Relaxed structures from a DFT study of these cases:
- an In vacancy near the interface of amorphous HfO2 on amorphous In3GaZn2O8
- an In vacancy with added H near the interface of amorphous HfO2 on amorphous In3GaZn2O8

They can include metastable forms and reference structures, such as a clean host or a free molecule. Learned potentials proposed many of the starting structures, and made any amorphous part.

A periodic cell (Ga10HHf40In29O160Zn20, charge -1, net moment 1 μB), relaxed in r2SCAN:
260
Lattice="11 0 0 0 11 0 0 0 26.6804" pbc="T T T"
O 4.337 5.739 0.323
In 1.71 9.249 0.265
O 5.051 0.004 0.514
Ga 0.825 4.076 0.745
O 3.46 8.259 0.722
O 10.495 5.388 0.915
In 9.613 1.827 0.957
Zn 5.046 1.864 1.094
O 0.385 7.784 1.128
O 6.997 5.289 1.422
Zn 6.887 7.375 1.413
O 7.398 9.653 1.478
O 8.834 7.333 1.581
In 9.593 9.381 1.795
O 0.567 2.606 1.916
O 0.68 10.212 1.903
In 1.865 0.95 1.992
O 1.926 5.048 1.98
In 4.848 9.501 1.958
In 3.64 6.501 2.102
Zn 7.2 0.407 2.291
In 8.87 5.254 2.345
O 3.557 2.145 2.438
Zn 5.913 4.104 2.441
Ga 0.713 6.45 2.406
O 9.213 0.4 2.486
O 6.422 2.264 2.508
O 5.371 7.6 2.749
O 9.125 3.187 2.78
O 3.108 10.399 2.936
Zn 3.011 3.795 3.302
O 2.097 7.341 3.283
O 4.587 5.008 3.444
O 5.761 10.701 3.549
O 10.487 5.921 3.668
In 1.509 9.244 3.706
Zn 4.209 0.832 3.862
O 10.237 9.079 3.888
Zn 7.726 2.414 3.988
In 10.973 3.38 4.001
O 7.869 5.611 4.235
O 0.67 1.272 4.268
In 9.924 0.119 4.524
In 5.744 6.563 4.652
In 9.211 7.366 4.683
O 1.836 3.939 4.787
O 7.249 8.086 4.878
O 7.982 0.669 4.966
In 6.608 9.935 5.342
O 3.465 1.323 5.516
O 3.813 6.9 5.638
O 7.029 3.065 5.701
O 9.767 3.665 5.658
O 1.821 9.294 5.759
Ga 8.057 4.633 5.853
In 2.572 5.264 6.236
In 1.508 1.176 6.253
O 6.274 5.466 6.336
O 4.704 9.722 6.325
O 10.636 0.056 6.522
Ga 3.338 8.454 6.497
O 9.847 7.969 6.555
Zn 5.459 3.563 6.889
Ga 4.209 0.405 6.952
In 7.598 1.408 7.001
Zn 0.292 9.175 6.98
O 7.413 10.337 7.234
O 8.754 5.341 7.449
O 0.933 5.603 7.404
O 5.534 1.55 7.454
O 3.772 4.179 7.48
In 10.553 4.015 7.69
O 0.836 2.285 7.937
O 2.686 0.316 7.967
Ga 9.12 7.08 7.955
O 9.05 2.33 8.102
Zn 6.448 6.012 8.138
O 2.902 8.044 8.233
In 10.309 0.592 8.578
O 6.281 4.096 8.84
O 7.505 7.566 8.768
O 0.485 9.777 8.836
Zn 1.489 6.707 9.012
In 7.007 9.69 9.144
O 10.377 7.029 9.289
Zn 2.144 1.969 9.361
Zn 5.381 1.251 9.476
H 4.479 7.101 9.479
In 4.225 4.468 9.562
In 2.609 9.668 9.555
O 4.87 10.316 9.646
O 7.258 1.167 9.715
O 5.198 6.469 9.658
O 9.053 10.047 9.74
In 7.984 3.372 9.773
O 10.007 4.254 9.793
O 3.979 2.411 9.914
O 2.506 5.472 10.063
Ga 10.505 8.804 10.264
O 10.468 1.216 10.531
O 1.31 8.065 10.622
Ga 9.754 5.935 10.783
O 2.366 0.356 10.853
O 7.944 5.29 11.135
In 6.907 7.102 11.05
O 1.685 2.891 11.194
O 6.601 9.139 11.185
In 8.549 0.589 11.263
O 9.12 7.682 11.351
In 10.636 3.071 11.604
Ga 5.074 10.112 11.63
O 8.51 2.719 11.76
Zn 0.758 0.391 11.901
O 3.288 9.513 11.861
In 3.607 1.989 12
O 4.08 4.122 12.047
In 2.076 4.897 11.98
O 10.879 5.255 12.133
O 10.849 9.687 12.072
O 5.439 0.897 12.247
O 5.504 6.794 12.603
In 1.49 8.32 12.7
Zn 8.088 4.26 12.905
O 8.1 10.73 13.049
In 9.206 8.819 13.125
O 10.804 1.527 13.165
Ga 5.026 5.157 13.207
O 2.272 6.462 13.439
O 2.629 1.046 13.599
O 5.237 9.84 13.691
O 6.411 4.078 13.752
O 1.254 3.912 13.877
O 10.772 7.55 13.864
Zn 5.903 8.024 14.036
Hf 6.386 0.411 14.211
O 7.783 7.874 14.202
Zn 3.366 10.354 14.27
O 9.276 4.672 14.376
Hf 0.124 5.655 14.351
Zn 9.787 0.737 14.692
Hf 1.196 2.079 14.673
O 2.261 8.76 14.717
O 4.358 5.309 14.966
O 5.228 1.94 15.076
O 8.091 0.446 15.41
Hf 3.132 6.955 15.367
O 0.481 10.954 15.379
Zn 8.376 6.746 15.562
O 10.439 2.456 15.671
Hf 5.849 3.916 15.724
O 4.893 7.971 15.704
O 1.555 5.821 15.955
O 2.469 2.417 16.223
O 10.073 5.992 16.248
O 5.866 10.777 16.189
O 7.006 5.463 16.342
O 3.126 10.753 16.271
O 7.522 2.83 16.36
Hf 9.282 3.923 16.384
Hf 1.391 9.753 16.628
Hf 4.352 1.238 16.82
O 7.641 7.938 17.081
Hf 5.817 8.946 17.201
Hf 7.796 0.944 17.32
O 4.702 3.422 17.319
O 2.515 7.827 17.336
O 10.811 8.311 17.383
O 0.125 4.115 17.618
Hf 0.655 6.446 17.691
O 9.487 10.694 17.66
Hf 2.005 3.337 17.908
O 8.639 4.664 18.202
O 5.946 1.293 18.311
O 9.234 2.072 18.285
Hf 7.094 6.034 18.32
Hf 9.047 8.823 18.332
O 5.306 7.396 18.437
O 4.492 9.906 18.539
O 7.235 10.045 18.534
O 1.305 10.678 18.466
O 3.367 1.915 18.669
O 2.195 5.175 18.766
O 0.896 2.139 19.128
Hf 10.492 0.564 19.227
O 5.989 4.833 19.332
Hf 3.585 8.146 19.328
Hf 5.24 3.02 19.416
Hf 10.039 3.675 19.429
O 10.678 5.871 19.523
O 8.353 7.191 19.494
O 1.462 7.713 19.749
O 10.009 9.492 20.008
Hf 5.917 10.719 20.038
Hf 2.51 0.669 20.06
O 6.818 2.445 20.503
O 4.516 1.045 20.722
O 9.83 1.933 20.722
O 8.709 4.502 20.735
Hf 1.519 5.776 20.656
O 3.615 6.613 20.675
O 2.728 9.697 20.725
O 5.122 9.069 20.939
O 0.654 0.18 21.004
O 4.286 3.702 21.13
O 0.478 3.991 21.052
Hf 9.291 6.348 21.137
Hf 0.707 9.076 21.19
O 7.351 10.694 21.395
O 2.303 1.926 21.701
O 0.091 6.979 21.905
Hf 7.48 3.482 21.99
Hf 0.325 2.141 22.073
O 8.027 7.617 22.094
Hf 4.393 5.495 22.203
O 6.406 5.207 22.381
O 2.257 5.632 22.549
Hf 4.143 2.15 22.634
Hf 3.913 9.134 22.571
Hf 8.205 9.533 22.659
O 1.962 8.561 22.822
O 10.219 9.406 22.801
O 4.185 0.033 23.113
O 8.847 5.368 23.092
O 6.181 2.359 23.257
O 8.884 2.611 23.281
O 4.804 7.366 23.285
O 4.032 4.053 23.619
O 0.606 0.665 23.73
O 0.427 3.242 23.818
Hf 7.249 6.593 23.798
Hf 1.34 6.87 23.823
O 7.266 8.656 24.264
O 8.609 10.92 24.257
Hf 9.719 4.198 24.537
O 3.204 1.839 24.555
Hf 7.518 1.705 24.677
Hf 10.501 10.248 24.691
O 6.123 0.189 24.924
O 10.921 5.905 24.909
O 3.737 9.199 24.859
O 5.75 5.784 24.997
O 2.792 6.302 25.057
O 0.574 8.501 25.243
Hf 4.115 0.119 25.254
Hf 1.167 1.891 25.271
O 8.043 3.505 25.5
O 8.386 6.276 25.497
Hf 3.855 4.31 25.589
Hf 4.477 7.379 25.581
Hf 7.271 9.891 26.076
O 10.834 0.566 26.205
O 10.592 3.121 26.203
O 9.278 9.149 26.223
O 2.164 3.507 26.285
Zn 6.752 4.682 26.298
O 5.28 3.142 26.366
Hf 10.016 7.108 26.354
O 2.375 0.31 26.512
O 7.922 0.958 26.641
O 6.031 8.286 26.555

A periodic cell (Ga10HHf40In29O160Zn20, net moment 2 μB), relaxed in r2SCAN:
260
Lattice="11 0 0 0 11 0 0 0 26.6804" pbc="T T T"
O 4.338 5.74 0.329
In 1.711 9.246 0.264
O 5.047 0.012 0.522
O 3.462 8.261 0.729
Ga 0.829 4.075 0.75
O 10.5 5.39 0.924
In 9.62 1.826 0.959
Zn 5.04 1.873 1.091
O 0.388 7.785 1.134
O 6.996 5.294 1.427
Zn 6.891 7.381 1.417
O 7.4 9.649 1.48
O 8.839 7.335 1.596
In 9.596 9.387 1.796
O 0.568 2.605 1.924
O 0.683 10.216 1.906
In 1.875 0.951 1.971
O 1.927 5.045 1.994
In 4.851 9.503 1.959
In 3.641 6.504 2.106
Zn 7.197 0.418 2.256
In 8.869 5.253 2.345
O 3.554 2.155 2.439
Zn 5.904 4.11 2.436
Ga 0.714 6.45 2.41
O 9.211 0.403 2.491
O 6.412 2.268 2.513
O 9.124 3.19 2.793
O 5.374 7.604 2.759
O 3.111 10.407 2.94
Zn 3.005 3.8 3.309
O 2.098 7.337 3.296
O 4.585 5.011 3.456
O 5.768 10.708 3.547
O 10.492 5.915 3.676
In 1.514 9.246 3.702
Zn 4.218 0.845 3.849
O 10.243 9.086 3.896
Zn 7.715 2.406 3.984
In 10.97 3.393 3.999
O 7.872 5.616 4.242
O 0.654 1.291 4.285
In 9.925 0.122 4.527
In 5.752 6.561 4.65
In 9.215 7.372 4.671
O 1.838 3.936 4.814
O 7.253 8.082 4.91
O 7.989 0.672 4.976
In 6.607 9.939 5.332
O 3.47 1.336 5.508
O 7.038 3.068 5.707
O 9.785 3.689 5.674
O 3.822 6.899 5.654
O 1.823 9.293 5.763
Ga 8.062 4.634 5.853
In 1.51 1.205 6.241
In 2.591 5.268 6.236
O 6.268 5.459 6.342
O 4.705 9.721 6.342
O 10.648 0.055 6.543
Ga 3.335 8.455 6.496
O 9.864 7.961 6.554
Ga 4.216 0.416 6.934
Zn 5.461 3.573 6.899
In 7.604 1.412 6.999
Zn 0.298 9.182 6.983
O 7.409 10.342 7.229
O 0.962 5.612 7.446
O 5.534 1.565 7.453
O 3.771 4.193 7.513
O 8.748 5.339 7.461
In 10.544 4.012 7.697
O 0.84 2.298 7.94
Ga 9.103 7.083 7.937
O 2.692 0.334 7.956
O 9.053 2.334 8.112
Zn 6.44 6.018 8.137
O 2.876 8.034 8.239
In 10.32 0.598 8.582
O 7.503 7.565 8.776
O 6.275 4.114 8.862
O 0.511 9.755 8.872
Zn 1.43 6.702 9.024
In 6.998 9.697 9.13
Zn 2.157 1.986 9.344
O 10.379 7.034 9.273
H 4.461 7.131 9.438
Zn 5.381 1.27 9.467
In 2.659 9.708 9.51
In 4.225 4.49 9.585
O 5.162 6.487 9.645
O 4.875 10.335 9.627
O 7.255 1.177 9.71
O 9.049 10.055 9.724
In 7.982 3.38 9.773
O 10.008 4.263 9.801
O 3.979 2.431 9.916
O 2.42 5.452 10.066
Ga 10.464 8.803 10.236
O 10.464 1.21 10.538
O 1.312 7.938 10.615
O 2.376 0.381 10.834
Ga 9.747 5.931 10.793
O 7.941 5.306 11.144
In 6.895 7.109 11.05
O 1.682 2.901 11.188
O 6.595 9.146 11.168
In 8.53 0.598 11.259
O 9.133 7.695 11.328
In 10.627 3.064 11.617
Ga 5.061 10.106 11.623
O 3.268 9.46 11.74
O 8.505 2.725 11.762
Zn 0.772 0.39 11.892
In 3.621 1.993 12
O 4.075 4.154 12.012
In 2.056 4.877 12.026
O 10.943 9.629 11.998
O 10.87 5.255 12.141
O 5.447 0.892 12.232
O 5.482 6.809 12.591
In 1.54 8.304 12.716
Zn 8.079 4.265 12.914
O 8.146 10.703 13.045
In 9.233 8.808 13.118
O 10.805 1.5 13.157
Ga 5.018 5.173 13.205
O 2.284 6.451 13.442
O 2.627 1.034 13.58
O 6.392 4.076 13.735
O 5.211 9.84 13.661
O 1.234 3.898 13.88
O 10.79 7.559 13.857
Zn 5.907 8.032 14.031
Hf 6.378 0.406 14.22
O 7.789 7.836 14.154
Zn 3.375 10.374 14.323
O 9.276 4.663 14.376
Hf 0.114 5.656 14.366
Zn 9.78 0.717 14.698
Hf 1.19 2.055 14.687
O 2.29 8.759 14.704
O 4.353 5.307 14.962
O 5.227 1.93 15.063
O 8.078 0.435 15.407
Hf 3.14 6.958 15.385
O 0.484 10.939 15.365
Zn 8.362 6.749 15.561
O 10.43 2.439 15.662
Hf 5.849 3.913 15.72
O 4.905 7.968 15.697
O 1.55 5.822 15.951
O 2.467 2.417 16.217
O 10.066 5.994 16.242
O 5.841 10.762 16.166
O 7.52 2.823 16.347
O 7.003 5.458 16.336
O 3.11 10.759 16.286
Hf 9.277 3.918 16.388
Hf 1.379 9.745 16.652
Hf 4.352 1.239 16.826
O 7.644 7.939 17.07
Hf 5.817 8.943 17.207
Hf 7.8 0.946 17.324
O 4.705 3.412 17.308
O 2.51 7.835 17.322
O 10.809 8.31 17.383
O 0.12 4.11 17.608
Hf 0.654 6.444 17.695
O 9.489 10.696 17.657
Hf 2.001 3.336 17.909
O 8.637 4.664 18.196
O 5.948 1.289 18.304
O 9.231 2.076 18.281
Hf 7.092 6.032 18.32
Hf 9.044 8.824 18.334
O 5.305 7.393 18.433
O 4.493 9.907 18.534
O 7.233 10.046 18.524
O 1.298 10.678 18.467
O 3.366 1.914 18.665
O 2.191 5.173 18.759
O 0.893 2.139 19.126
Hf 10.486 0.566 19.234
O 5.987 4.829 19.323
Hf 5.241 3.018 19.421
Hf 10.039 3.678 19.432
Hf 3.594 8.15 19.351
O 10.677 5.87 19.518
O 8.35 7.192 19.49
O 1.47 7.714 19.745
O 10.009 9.493 20.005
Hf 5.911 10.715 20.038
Hf 2.507 0.675 20.067
O 6.818 2.441 20.501
O 4.515 1.043 20.72
O 9.825 1.939 20.721
O 8.703 4.505 20.731
Hf 1.521 5.776 20.658
O 3.617 6.603 20.674
O 2.722 9.703 20.728
O 5.105 9.058 20.925
O 0.648 0.184 21.005
O 0.477 3.992 21.05
O 4.291 3.699 21.132
Hf 9.289 6.349 21.139
Hf 0.705 9.077 21.192
O 7.343 10.68 21.393
O 2.302 1.928 21.704
O 0.093 6.98 21.899
Hf 7.483 3.479 21.992
Hf 0.322 2.143 22.077
O 8.025 7.617 22.095
Hf 4.395 5.493 22.211
O 6.409 5.203 22.384
Hf 4.145 2.149 22.639
O 2.257 5.631 22.55
Hf 3.91 9.134 22.579
Hf 8.205 9.531 22.664
O 1.961 8.561 22.823
O 10.22 9.406 22.801
O 4.191 0.032 23.114
O 8.852 5.368 23.091
O 6.184 2.356 23.258
O 8.887 2.611 23.284
O 4.803 7.368 23.284
O 4.033 4.051 23.623
O 0.605 0.667 23.73
O 0.43 3.245 23.82
Hf 7.252 6.589 23.801
Hf 1.342 6.868 23.827
O 7.27 8.651 24.269
O 8.609 10.918 24.264
Hf 9.72 4.2 24.541
O 3.205 1.836 24.557
Hf 7.518 1.705 24.683
Hf 10.503 10.248 24.692
O 6.126 0.187 24.931
O 10.924 5.905 24.914
O 3.735 9.199 24.862
O 5.751 5.786 25
O 2.794 6.301 25.059
O 0.575 8.5 25.245
Hf 4.118 0.119 25.257
Hf 1.169 1.894 25.27
O 8.045 3.504 25.504
O 8.391 6.271 25.503
Hf 3.856 4.311 25.593
Hf 4.478 7.379 25.585
Hf 7.276 9.886 26.075
O 10.836 0.568 26.206
O 10.596 3.123 26.208
O 9.282 9.146 26.228
O 2.169 3.503 26.293
Zn 6.758 4.686 26.3
O 5.286 3.146 26.365
Hf 10.02 7.107 26.358
O 2.376 0.309 26.513
O 6.031 8.288 26.559
O 7.921 0.957 26.653

A periodic cell (Ga10HHf40In29O160Zn20, charge +1, net moment 1 μB), relaxed in r2SCAN:
260
Lattice="11 0 0 0 11 0 0 0 26.6804" pbc="T T T"
O 4.334 5.748 0.333
In 1.708 9.253 0.272
O 5.058 0.007 0.517
Ga 0.823 4.081 0.749
O 3.46 8.265 0.73
O 10.495 5.395 0.922
In 9.618 1.828 0.96
Zn 5.048 1.869 1.089
O 0.383 7.792 1.138
O 6.995 5.292 1.425
Zn 6.889 7.379 1.416
O 7.399 9.658 1.484
O 8.835 7.339 1.601
In 9.596 9.388 1.799
O 0.565 2.61 1.919
O 0.682 10.222 1.911
In 1.873 0.956 1.974
O 1.924 5.047 1.994
In 4.852 9.504 1.962
In 3.64 6.507 2.114
Zn 7.199 0.414 2.283
In 8.867 5.253 2.344
O 3.556 2.157 2.433
Zn 5.901 4.105 2.429
Ga 0.713 6.453 2.41
O 9.212 0.405 2.489
O 6.41 2.263 2.518
O 9.124 3.191 2.794
O 5.376 7.604 2.761
O 3.113 10.41 2.936
Zn 3.005 3.801 3.302
O 2.096 7.339 3.3
O 4.586 5.009 3.456
O 5.765 10.703 3.557
O 10.493 5.909 3.676
In 1.519 9.25 3.703
Zn 4.221 0.851 3.841
O 10.247 9.085 3.899
Zn 7.719 2.409 3.982
In 10.973 3.397 3.994
O 7.875 5.61 4.245
O 0.658 1.292 4.279
In 9.931 0.122 4.52
In 5.761 6.551 4.647
In 9.22 7.37 4.671
O 1.842 3.927 4.815
O 7.259 8.071 4.92
O 7.992 0.666 4.971
In 6.612 9.928 5.332
O 3.471 1.332 5.504
O 7.046 3.061 5.71
O 9.791 3.681 5.676
O 3.83 6.887 5.651
O 1.838 9.291 5.765
Ga 8.069 4.629 5.853
In 1.515 1.203 6.231
In 2.604 5.256 6.228
O 6.272 5.447 6.343
O 4.715 9.709 6.351
O 10.658 0.045 6.535
Ga 3.345 8.442 6.492
O 9.877 7.945 6.559
Ga 4.219 0.407 6.919
Zn 5.468 3.563 6.888
In 7.614 1.402 6.988
Zn 0.307 9.172 6.972
O 7.423 10.331 7.229
O 5.543 1.552 7.443
O 3.779 4.176 7.511
O 8.754 5.324 7.468
O 0.98 5.594 7.455
In 10.55 3.997 7.693
O 0.844 2.284 7.94
Ga 9.122 7.065 7.941
O 2.708 0.331 7.965
O 9.057 2.317 8.117
Zn 6.454 6.006 8.134
O 2.896 8.014 8.239
In 10.328 0.581 8.568
O 7.52 7.546 8.788
O 6.286 4.104 8.866
O 0.525 9.745 8.868
Zn 1.453 6.684 9.025
In 7.013 9.674 9.123
Zn 2.183 1.973 9.321
O 10.401 7.01 9.277
Zn 5.386 1.243 9.44
H 4.475 7.125 9.429
In 2.677 9.69 9.505
In 4.24 4.483 9.575
O 5.174 6.48 9.644
O 4.891 10.305 9.646
O 7.258 1.153 9.71
O 9.064 10.031 9.72
In 7.983 3.356 9.775
O 10.011 4.244 9.802
O 4 2.418 9.907
O 2.429 5.424 10.073
Ga 10.485 8.781 10.221
O 10.466 1.186 10.529
O 1.346 7.933 10.6
O 2.408 0.347 10.848
Ga 9.758 5.903 10.799
In 6.907 7.093 11.046
In 8.525 0.559 11.247
O 1.701 2.871 11.188
O 7.952 5.281 11.176
O 6.644 9.148 11.189
O 9.147 7.666 11.313
In 10.638 3.043 11.589
Ga 5.09 10.092 11.627
Zn 0.766 0.356 11.828
O 8.516 2.687 11.761
O 3.294 9.452 11.786
In 3.655 1.978 11.974
O 4.093 4.138 12.024
In 2.07 4.843 12.032
O 10.949 9.6 12.002
O 5.484 0.886 12.243
O 10.879 5.213 12.153
O 5.484 6.809 12.583
In 1.536 8.266 12.701
Zn 8.089 4.21 12.923
O 10.846 1.489 13.139
In 9.243 8.758 13.097
O 8.251 10.714 13.09
Ga 5.033 5.173 13.206
O 2.279 6.423 13.452
O 2.705 1.022 13.586
O 5.253 9.839 13.669
O 6.408 4.088 13.764
O 10.781 7.494 13.848
O 1.264 3.85 13.899
Zn 5.905 8.018 14.034
O 7.787 7.818 14.142
Hf 6.367 0.439 14.234
Zn 3.411 10.314 14.307
O 9.343 4.471 14.397
Hf 0.13 5.596 14.379
Zn 9.727 0.635 14.537
Hf 1.268 1.97 14.631
O 2.249 8.762 14.689
O 4.366 5.333 14.969
O 5.21 1.952 15.077
O 0.449 0.03 15.396
O 8.064 0.504 15.409
Hf 3.117 6.966 15.383
O 10.335 2.485 15.554
Zn 8.375 6.831 15.6
Hf 5.821 3.928 15.739
O 4.879 7.989 15.69
O 1.541 5.812 15.962
O 2.421 2.392 16.226
O 10.031 5.994 16.223
O 5.83 10.783 16.167
O 7.086 5.427 16.34
O 3.095 10.756 16.259
O 7.457 2.837 16.408
Hf 9.176 3.978 16.486
Hf 1.367 9.758 16.663
Hf 4.327 1.242 16.839
O 7.612 7.962 17.076
Hf 5.782 8.97 17.207
Hf 7.779 0.963 17.328
O 4.636 3.436 17.304
O 2.463 7.864 17.297
O 10.774 8.329 17.375
O 0.1 4.105 17.576
Hf 0.647 6.473 17.701
O 9.459 10.72 17.673
Hf 2.004 3.362 17.901
O 9.281 2.137 18.175
O 5.923 1.304 18.305
O 8.622 4.717 18.268
Hf 7.06 6.078 18.331
O 5.282 7.412 18.429
Hf 9.019 8.848 18.357
O 4.466 9.933 18.523
O 7.206 10.059 18.525
O 1.291 10.694 18.455
O 3.353 1.922 18.667
O 2.17 5.202 18.749
O 0.899 2.164 19.12
Hf 10.493 0.589 19.219
O 5.961 4.845 19.295
Hf 5.223 3.033 19.427
Hf 10.062 3.703 19.449
Hf 3.587 8.176 19.387
O 10.675 5.883 19.513
O 8.327 7.213 19.501
O 1.466 7.735 19.74
O 10.005 9.512 20.002
Hf 5.89 10.727 20.044
Hf 2.499 0.703 20.086
O 6.819 2.467 20.48
O 4.504 1.063 20.725
O 9.812 1.954 20.677
Hf 1.517 5.795 20.666
O 3.607 6.61 20.678
O 2.702 9.728 20.736
O 8.724 4.509 20.758
O 5.071 9.061 20.907
O 0.63 0.205 20.997
O 4.285 3.714 21.136
O 0.48 4.001 21.05
Hf 9.278 6.364 21.156
Hf 0.692 9.094 21.203
O 7.317 10.684 21.395
O 2.284 1.942 21.719
O 0.088 6.994 21.89
Hf 7.471 3.492 21.991
Hf 0.296 2.147 22.086
O 8.014 7.632 22.098
Hf 4.389 5.508 22.229
O 6.404 5.218 22.378
O 2.248 5.645 22.555
Hf 3.896 9.145 22.597
Hf 4.137 2.164 22.652
Hf 8.195 9.545 22.671
O 1.953 8.572 22.826
O 10.213 9.415 22.798
O 4.184 0.044 23.114
O 8.848 5.394 23.1
O 6.181 2.363 23.247
O 8.899 2.619 23.259
O 4.8 7.382 23.281
O 4.028 4.061 23.629
O 0.592 0.679 23.726
O 0.433 3.256 23.816
Hf 7.245 6.605 23.811
Hf 1.337 6.878 23.842
O 7.263 8.666 24.272
O 8.611 10.931 24.256
Hf 9.722 4.207 24.536
O 3.204 1.845 24.561
Hf 7.52 1.709 24.674
Hf 10.499 10.254 24.699
O 6.124 0.201 24.926
O 10.916 5.913 24.916
O 3.734 9.207 24.86
O 5.741 5.794 24.998
O 2.79 6.312 25.063
O 0.572 8.508 25.247
Hf 4.117 0.127 25.262
Hf 1.167 1.901 25.271
O 8.035 3.518 25.474
O 8.378 6.288 25.512
Hf 3.854 4.319 25.604
Hf 4.474 7.388 25.597
Hf 7.268 9.902 26.086
O 10.839 0.571 26.207
O 10.587 3.128 26.202
O 9.276 9.157 26.228
O 2.161 3.512 26.291
Zn 6.758 4.693 26.297
O 5.282 3.154 26.372
Hf 10.011 7.115 26.364
O 2.377 0.315 26.515
O 7.923 0.971 26.641
O 6.031 8.293 26.563
